Relaxed structures: InAs0.8125P0.1875/In0.1875Al0.8125As on InP(001)

Each layer is strained to the substrate's lattice, and an alloy is one quasirandom cell.

A superlattice of the two layers (Al20As44In28P4), relaxed in r2SCAN:
96
Lattice="8.3226 0 0 0 8.3226 0 0 0 35.4543" pbc="T T T"
In 0 4.174 0.732
In 4.161 4.162 0.743
In 0 8.31 0.726
In 4.161 8.322 0.702
As 2.079 4.174 2.311
As 6.243 4.174 2.311
As 2.089 8.31 2.294
As 6.234 8.31 2.294
In 2.074 2.077 3.86
In 6.249 2.077 3.86
In 2.116 6.246 3.904
In 6.207 6.246 3.904
As 0 2.079 5.448
As 4.161 2.08 5.424
As 0 6.244 5.447
P 4.161 6.243 5.425
In 0 4.162 7.027
In 4.161 4.203 6.955
In 0 8.322 7.028
In 4.161 8.281 6.954
As 2.107 4.166 8.57
As 6.216 4.166 8.57
As 2.106 8.318 8.566
As 6.217 8.318 8.566
In 2.128 2.078 10.144
In 6.194 2.078 10.144
In 2.123 6.245 10.151
In 6.199 6.245 10.151
As 0 2.077 11.681
P 4.161 2.07 11.672
As 0 6.246 11.677
P 4.161 6.252 11.672
In 4.161 4.162 13.131
In 4.161 0 13.172
In 0 4.169 13.251
In 0 8.316 13.266
As 2.126 4.174 14.76
As 6.197 4.174 14.76
As 2.11 8.311 14.802
As 6.213 8.311 14.802
In 2.113 2.099 16.335
In 6.21 2.099 16.335
In 2.154 6.224 16.381
In 6.168 6.224 16.381
As 0 2.186 17.875
As 0 6.137 17.871
As 4.161 2.08 17.968
P 4.161 6.241 17.969
Al 0 4.165 19.319
Al 4.161 4.204 19.262
In 0 8.321 19.322
Al 4.161 8.278 19.263
As 2.11 4.17 20.666
As 6.213 4.17 20.666
As 2.207 8.314 20.748
As 6.115 8.314 20.748
Al 2.141 2.096 22.053
Al 6.182 2.096 22.053
Al 2.133 6.227 22.07
Al 6.19 6.227 22.07
As 0 2.08 23.29
As 0 6.243 23.309
As 4.161 2.091 23.512
As 4.161 6.232 23.517
In 0 0.005 24.882
Al 4.161 0.001 24.896
In 0 4.157 24.881
Al 4.161 4.16 24.887
As 2.191 4.16 26.346
As 6.132 4.16 26.346
As 2.178 0.001 26.369
As 6.145 0.001 26.369
Al 2.13 2.094 27.707
Al 6.193 2.094 27.707
Al 2.13 6.228 27.705
Al 6.193 6.228 27.705
As 0 2.176 28.976
As 0 6.146 28.977
As 4.161 2.08 29.138
As 4.161 6.243 29.138
Al 0 4.161 30.443
In 0 0 30.455
Al 4.161 0.001 30.504
Al 4.161 4.16 30.499
As 2.068 4.159 31.846
As 6.255 4.159 31.846
As 2.167 0.002 31.941
As 6.156 0.002 31.941
Al 2.085 6.222 33.244
Al 6.238 6.222 33.244
Al 2.081 2.101 33.253
Al 6.242 2.101 33.253
As 0 2.083 34.593
As 4.161 2.103 34.591
As 0 6.239 34.571
As 4.161 6.219 34.588
